Relaxed structures: Fm-3m TmN(100) on R-3c Al2O3(0001)

5 cells of TmN(100) on 3 of Al2O3(0001), with [001] along [1-210]; the film is strained by +3.3% and −0.6% in the plane and −0.3% along its normal. The learned potential PET-MAD placed the film on the substrate, for up to three pairs of terminations. DFT then relaxed up to 6 Å on each side of the interface, with the rest of the substrate held and the rest of the film rigid, and the same atoms of each slab alone.

The strained slab of Fm-3m TmN(100) alone (50 N and 50 Tm atoms), relaxed in r2SCAN+rVV10:
100
Lattice="4.7491 0 0 -2.3745 12.3384 0 0 0 35.84" pbc="T T F"
Tm -0.018 1.136 7.279
N 2.356 1.144 7.309
N -0.018 3.612 7.309
Tm 2.356 3.603 7.279
Tm -0.018 6.071 7.279
N 2.356 6.079 7.309
N -0.018 8.547 7.309
Tm 2.356 8.539 7.279
Tm -0.018 11.007 7.279
N 2.356 11.015 7.309
N -0.018 1.14 9.572
Tm 2.356 1.137 9.589
Tm -0.018 3.604 9.589
N 2.356 3.608 9.572
N -0.018 6.075 9.572
Tm 2.356 6.072 9.589
Tm -0.018 8.54 9.589
N 2.356 8.543 9.572
N -0.018 11.011 9.572
Tm 2.356 11.008 9.589
Tm -0.018 1.139 11.966
N 2.356 1.139 11.966
N -0.018 3.606 11.966
Tm 2.356 3.606 11.966
Tm -0.018 6.074 11.966
N 2.356 6.074 11.966
N -0.018 8.542 11.966
Tm 2.356 8.542 11.966
Tm -0.018 11.009 11.966
N 2.356 11.009 11.966
N -0.018 1.139 14.347
Tm 2.356 1.139 14.347
Tm -0.018 3.606 14.347
N 2.356 3.606 14.347
N -0.018 6.074 14.347
Tm 2.356 6.074 14.347
Tm -0.018 8.542 14.347
N 2.356 8.542 14.347
N -0.018 11.009 14.347
Tm 2.356 11.009 14.347
Tm -0.018 1.139 16.729
N 2.356 1.139 16.729
N -0.018 3.606 16.729
Tm 2.356 3.606 16.729
Tm -0.018 6.074 16.729
N 2.356 6.074 16.729
N -0.018 8.542 16.729
Tm 2.356 8.542 16.729
Tm -0.018 11.009 16.729
N 2.356 11.009 16.729
N -0.018 1.139 19.11
Tm 2.356 1.139 19.11
Tm -0.018 3.606 19.11
N 2.356 3.606 19.11
N -0.018 6.074 19.11
Tm 2.356 6.074 19.11
Tm -0.018 8.542 19.11
N 2.356 8.542 19.11
N -0.018 11.009 19.11
Tm 2.356 11.009 19.11
Tm -0.018 1.139 21.491
N 2.356 1.139 21.491
N -0.018 3.606 21.491
Tm 2.356 3.606 21.491
Tm -0.018 6.074 21.491
N 2.356 6.074 21.491
N -0.018 8.542 21.491
Tm 2.356 8.542 21.491
Tm -0.018 11.009 21.491
N 2.356 11.009 21.491
N -0.018 1.139 23.873
Tm 2.356 1.139 23.873
Tm -0.018 3.606 23.873
N 2.356 3.606 23.873
N -0.018 6.074 23.873
Tm 2.356 6.074 23.873
Tm -0.018 8.542 23.873
N 2.356 8.542 23.873
N -0.018 11.009 23.873
Tm 2.356 11.009 23.873
Tm -0.018 1.138 26.351
N 2.355 1.138 26.372
N -0.019 3.606 26.372
Tm 2.356 3.606 26.351
Tm -0.018 6.073 26.351
N 2.355 6.074 26.372
N -0.019 8.541 26.372
Tm 2.356 8.541 26.351
Tm -0.018 11.009 26.351
N 2.356 11.009 26.372
N -0.019 1.136 28.706
N 2.355 3.604 28.706
N -0.019 6.072 28.706
N 2.355 8.539 28.706
N -0.019 11.007 28.706
Tm 2.356 1.135 28.75
Tm -0.019 3.603 28.75
Tm 2.356 6.07 28.75
Tm -0.019 8.538 28.75
Tm 2.356 11.006 28.75
